Relaxed structures from a DFT study of Rh(C2H5)(CO)2 adsorbed on Al/Rh-terminated RhAl(110)

They can include metastable forms and reference structures, such as a clean host or a free molecule. Learned potentials proposed many of the starting structures, and made any amorphous part.

A slab (Al32C4H5O2Rh33), relaxed in rev-vdW-DF2 with the first 32 atoms held:
76
Lattice="10.3569 0 0 -3.4523 9.7646 0 0 0 25" pbc="T T F"
Rh 0.863 1.221 6
Al 3.452 1.221 6
Rh 6.042 1.221 6
Al 8.631 1.221 6
Al 0 3.662 6
Rh 2.589 3.662 6
Al 5.178 3.662 6
Rh 7.768 3.662 6
Rh -0.863 6.103 6
Al 1.726 6.103 6
Rh 4.315 6.103 6
Al 6.905 6.103 6
Al -1.726 8.544 6
Rh 0.863 8.544 6
Al 3.452 8.544 6
Rh 6.042 8.544 6
Al 0 0 8.114
Rh 2.589 0 8.114
Al 5.178 0 8.114
Rh 7.768 0 8.114
Rh -0.863 2.441 8.114
Al 1.726 2.441 8.114
Rh 4.315 2.441 8.114
Al 6.905 2.441 8.114
Al -1.726 4.882 8.114
Rh 0.863 4.882 8.114
Al 3.452 4.882 8.114
Rh 6.042 4.882 8.114
Rh -2.589 7.324 8.114
Al 0 7.324 8.114
Rh 2.589 7.324 8.114
Al 5.179 7.324 8.114
Rh 0.863 1.221 10.182
Rh 6.042 1.221 10.224
Rh 2.631 3.632 10.212
Al 0.014 3.67 10.236
Rh 7.771 3.666 10.184
Rh -0.863 6.103 10.174
Al 1.723 6.087 10.236
Rh 4.316 6.103 10.182
Al 6.908 6.118 10.236
Al -1.74 8.536 10.237
Rh 0.86 8.539 10.182
Rh 6 8.573 10.212
Al 3.446 1.204 10.255
Al 8.637 1.237 10.255
Al 5.192 3.673 10.256
Al 3.439 8.532 10.255
Rh -0.824 2.465 12.242
Rh 0.871 4.877 12.242
Rh 6.051 4.927 12.242
Rh 2.58 7.278 12.242
Rh 7.761 7.329 12.242
Rh -0.902 9.741 12.242
Al 1.718 2.446 12.437
Rh 4.3 2.451 12.369
Al 6.988 2.558 12.375
Al 3.445 4.889 12.435
Al 5.186 7.317 12.436
Al 1.644 9.648 12.362
Al -3.444 9.76 12.436
Rh 4.33 9.752 12.368
Al -1.695 4.926 12.459
Al -0.029 7.282 12.463
Rh 6.037 1.213 14.172
C 7.656 0.06 14.46
C 4.418 2.368 14.46
O 3.724 2.85 15.276
O 4.882 9.319 15.276
H 4.089 0.029 16.326
C 5.978 1.13 16.326
H 2.085 8.753 16.324
H 7.012 1.035 16.673
H 5.558 2.079 16.672
C 1.669 9.702 16.696
H 1.609 9.615 17.798

A slab (Al32C4H5O2Rh33), relaxed in rev-vdW-DF2 with the first 32 atoms held:
76
Lattice="10.3569 0 0 -3.4523 9.7646 0 0 0 25" pbc="T T F"
Rh 0.863 1.221 6
Al 3.452 1.221 6
Rh 6.042 1.221 6
Al 8.631 1.221 6
Al 0 3.662 6
Rh 2.589 3.662 6
Al 5.178 3.662 6
Rh 7.768 3.662 6
Rh -0.863 6.103 6
Al 1.726 6.103 6
Rh 4.315 6.103 6
Al 6.905 6.103 6
Al -1.726 8.544 6
Rh 0.863 8.544 6
Al 3.452 8.544 6
Rh 6.042 8.544 6
Al 0 0 8.114
Rh 2.589 0 8.114
Al 5.178 0 8.114
Rh 7.768 0 8.114
Rh -0.863 2.441 8.114
Al 1.726 2.441 8.114
Rh 4.315 2.441 8.114
Al 6.905 2.441 8.114
Al -1.726 4.882 8.114
Rh 0.863 4.882 8.114
Al 3.452 4.882 8.114
Rh 6.042 4.882 8.114
Rh -2.589 7.324 8.114
Al 0 7.324 8.114
Rh 2.589 7.324 8.114
Al 5.179 7.324 8.114
Rh 0.866 1.225 10.184
Al 3.466 1.229 10.236
Rh 6.083 1.191 10.212
Al 5.175 3.647 10.236
Al 0.004 3.677 10.236
Rh 2.589 3.662 10.174
Rh 7.768 3.662 10.182
Rh -0.905 6.132 10.213
Al 1.713 6.095 10.236
Rh 4.312 6.098 10.182
Rh 0.863 8.544 10.182
Rh 6.042 8.545 10.225
Al 8.644 1.232 10.256
Al 6.891 6.091 10.255
Al 3.445 8.528 10.255
Al -1.72 8.56 10.256
Rh 2.628 0.024 12.242
Rh 4.323 2.437 12.241
Rh -0.854 2.486 12.242
Rh 6.032 4.838 12.242
Rh 0.856 4.888 12.241
Rh 2.55 7.3 12.242
Al 5.17 0.005 12.437
Rh 7.751 0.01 12.368
Al 0.083 0.118 12.375
Al 6.897 2.448 12.435
Al -1.719 4.876 12.437
Al 5.096 7.207 12.363
Rh -2.575 7.312 12.369
Al 0.008 7.319 12.435
Al 1.757 2.485 12.458
Al 3.423 4.842 12.463
Rh 6.038 8.542 14.173
C 7.659 7.392 14.462
C 4.413 9.689 14.46
O 7.168 0.401 15.276
O -2.016 6.892 15.278
C 5.991 8.481 16.327
H 5.551 6.34 16.353
H 4.102 7.38 16.352
C 5.137 7.292 16.716
H 7.027 8.39 16.669
H 5.572 9.434 16.666
H 5.082 7.218 17.819

A slab (Al32C4H5O2Rh33), relaxed in rev-vdW-DF2 with the first 32 atoms held:
76
Lattice="10.3569 0 0 -3.4523 9.7646 0 0 0 25" pbc="T T F"
Rh 0.863 1.221 6
Al 3.452 1.221 6
Rh 6.042 1.221 6
Al 8.631 1.221 6
Al 0 3.662 6
Rh 2.589 3.662 6
Al 5.178 3.662 6
Rh 7.768 3.662 6
Rh -0.863 6.103 6
Al 1.726 6.103 6
Rh 4.315 6.103 6
Al 6.905 6.103 6
Al -1.726 8.544 6
Rh 0.863 8.544 6
Al 3.452 8.544 6
Rh 6.042 8.544 6
Al 0 0 8.114
Rh 2.589 0 8.114
Al 5.178 0 8.114
Rh 7.768 0 8.114
Rh -0.863 2.441 8.114
Al 1.726 2.441 8.114
Rh 4.315 2.441 8.114
Al 6.905 2.441 8.114
Al -1.726 4.882 8.114
Rh 0.863 4.882 8.114
Al 3.452 4.882 8.114
Rh 6.042 4.882 8.114
Rh -2.589 7.324 8.114
Al 0 7.324 8.114
Rh 2.589 7.324 8.114
Al 5.179 7.324 8.114
Rh 0.823 1.244 10.217
Al 3.452 1.224 10.232
Rh 6.071 1.197 10.21
Rh 7.803 3.642 10.216
Rh 2.582 3.666 10.179
Al 5.175 3.665 10.24
Rh -0.859 6.102 10.178
Al 1.724 6.103 10.249
Rh 4.309 6.11 10.18
Al 6.901 6.104 10.233
Al -1.723 8.541 10.235
Rh 0.866 8.54 10.177
Rh 6.006 8.572 10.213
Al 8.626 1.222 10.256
Al 0.006 3.675 10.266
Al 3.441 8.533 10.264
Rh 2.609 0.008 12.23
Rh 4.297 2.447 12.24
Rh 6.031 4.896 12.239
Rh 7.764 7.306 12.233
Rh 0.863 4.894 12.261
Rh 2.577 7.317 12.259
Al 5.133 0.005 12.416
Rh 7.713 0.022 12.445
Al 1.749 2.453 12.4
Al 6.822 2.494 12.392
Al 8.612 4.929 12.416
Al -0.014 7.333 12.447
Al 5.179 7.302 12.407
Al -3.373 9.707 12.356
Rh 9.456 2.477 12.457
Al 3.454 4.882 12.454
C 7.549 0.004 14.42
C 9.293 2.7 14.418
Rh 9.528 0.668 14.5
O 9.105 3.429 15.327
H 1.684 1.008 15.371
O 3.428 9.575 15.372
H 6.256 8.962 15.629
C 0.711 0.937 15.868
H -2.456 8.552 16.081
C -3.183 9.351 16.279
H 0.504 1.766 16.55
H 6.745 9.288 17.287

A slab (Al32C4H5O2Rh33), relaxed in rev-vdW-DF2 with the first 32 atoms held:
76
Lattice="10.3569 0 0 -3.4523 9.7646 0 0 0 25" pbc="T T F"
Rh 0.863 1.221 6
Al 3.452 1.221 6
Rh 6.042 1.221 6
Al 8.631 1.221 6
Al 0 3.662 6
Rh 2.589 3.662 6
Al 5.178 3.662 6
Rh 7.768 3.662 6
Rh -0.863 6.103 6
Al 1.726 6.103 6
Rh 4.315 6.103 6
Al 6.905 6.103 6
Al -1.726 8.544 6
Rh 0.863 8.544 6
Al 3.452 8.544 6
Rh 6.042 8.544 6
Al 0 0 8.114
Rh 2.589 0 8.114
Al 5.178 0 8.114
Rh 7.768 0 8.114
Rh -0.863 2.441 8.114
Al 1.726 2.441 8.114
Rh 4.315 2.441 8.114
Al 6.905 2.441 8.114
Al -1.726 4.882 8.114
Rh 0.863 4.882 8.114
Al 3.452 4.882 8.114
Rh 6.042 4.882 8.114
Rh -2.589 7.324 8.114
Al 0 7.324 8.114
Rh 2.589 7.324 8.114
Al 5.179 7.324 8.114
Rh 0.863 1.22 10.174
Al 3.449 1.205 10.236
Rh 6.042 1.221 10.182
Al 8.634 1.236 10.236
Al -0.014 3.653 10.236
Rh 2.586 3.657 10.184
Rh 7.726 3.691 10.212
Rh -0.863 6.103 10.182
Rh 4.315 6.102 10.225
Rh 0.905 8.515 10.212
Rh 6.044 8.548 10.183
Al -1.713 8.552 10.236
Al 5.165 3.651 10.255
Al 1.72 6.087 10.255
Al 6.911 6.12 10.255
Al 3.466 8.556 10.255
Rh 7.777 0.045 12.242
Rh 4.306 2.396 12.242
Rh 9.486 2.446 12.241
Rh 0.823 4.859 12.242
Rh -2.55 7.347 12.242
Rh -0.856 9.759 12.241
Al 5.171 0.007 12.437
Al 6.912 2.435 12.435
Al 3.368 4.764 12.37
Al -1.718 4.878 12.437
Rh 6.059 4.874 12.369
Al -0.008 7.328 12.435
Rh 2.575 7.337 12.369
Al 5.26 7.44 12.368
Al 0.029 0.04 12.463
Al 1.695 2.397 12.458
Rh 4.307 6.091 14.171
C 5.949 4.97 14.46
C 2.702 7.265 14.46
O 6.658 4.514 15.279
O 2.036 7.781 15.279
C 4.287 6.062 16.327
H 6.164 7.171 16.473
H 4.708 8.201 16.473
H 4.7 5.096 16.634
H 3.238 6.131 16.634
C 5.117 7.235 16.804
H 5.132 7.255 17.91

A slab (Al32C4H5O2Rh33), relaxed in rev-vdW-DF2 with the first 32 atoms held:
76
Lattice="10.3569 0 0 -3.4523 9.7646 0 0 0 25" pbc="T T F"
Rh 0.863 1.221 6
Al 3.452 1.221 6
Rh 6.042 1.221 6
Al 8.631 1.221 6
Al 0 3.662 6
Rh 2.589 3.662 6
Al 5.178 3.662 6
Rh 7.768 3.662 6
Rh -0.863 6.103 6
Al 1.726 6.103 6
Rh 4.315 6.103 6
Al 6.905 6.103 6
Al -1.726 8.544 6
Rh 0.863 8.544 6
Al 3.452 8.544 6
Rh 6.042 8.544 6
Al 0 0 8.114
Rh 2.589 0 8.114
Al 5.178 0 8.114
Rh 7.768 0 8.114
Rh -0.863 2.441 8.114
Al 1.726 2.441 8.114
Rh 4.315 2.441 8.114
Al 6.905 2.441 8.114
Al -1.726 4.882 8.114
Rh 0.863 4.882 8.114
Al 3.452 4.882 8.114
Rh 6.042 4.882 8.114
Rh -2.589 7.324 8.114
Al 0 7.324 8.114
Rh 2.589 7.324 8.114
Al 5.179 7.324 8.114
Rh 0.889 1.198 10.21
Rh 6.007 1.243 10.212
Al 8.629 1.223 10.237
Rh 2.62 3.643 10.203
Al -0.002 3.662 10.237
Rh 7.76 3.665 10.181
Rh -0.868 6.105 10.176
Al 1.724 6.101 10.233
Rh 4.321 6.101 10.178
Al 6.906 6.105 10.247
Al 3.455 8.544 10.235
Rh 6.042 8.542 10.181
Rh 0.827 8.571 10.216
Al 3.45 1.223 10.273
Al 5.187 3.679 10.256
Al -1.739 8.532 10.264
Rh 7.788 0.004 12.241
Rh 9.483 2.448 12.238
Rh 0.852 4.891 12.238
Rh 2.597 7.299 12.227
Rh 6.049 4.896 12.255
Rh 7.759 7.316 12.26
Al 1.806 9.711 12.349
Rh 2.54 -0.001 12.435
Al 10.321 0.002 12.429
Al 6.924 2.44 12.414
Al 1.661 2.49 12.392
Rh 4.286 2.513 12.424
Al 3.433 4.918 12.42
Al -0.008 7.294 12.399
Al 5.175 7.33 12.442
Al -1.723 4.882 12.452
C 2.351 0.192 14.426
C 4.309 2.596 14.417
Rh 4.316 0.548 14.491
H 0.886 6.882 15.157
O 1.587 0.213 15.328
O 4.337 3.256 15.395
H 2.33 8.805 15.88
C 1.229 8.88 15.93
C 0.563 7.529 15.99
H -0.534 7.601 15.974
H 0.925 9.539 16.769
H 0.842 7.002 16.921
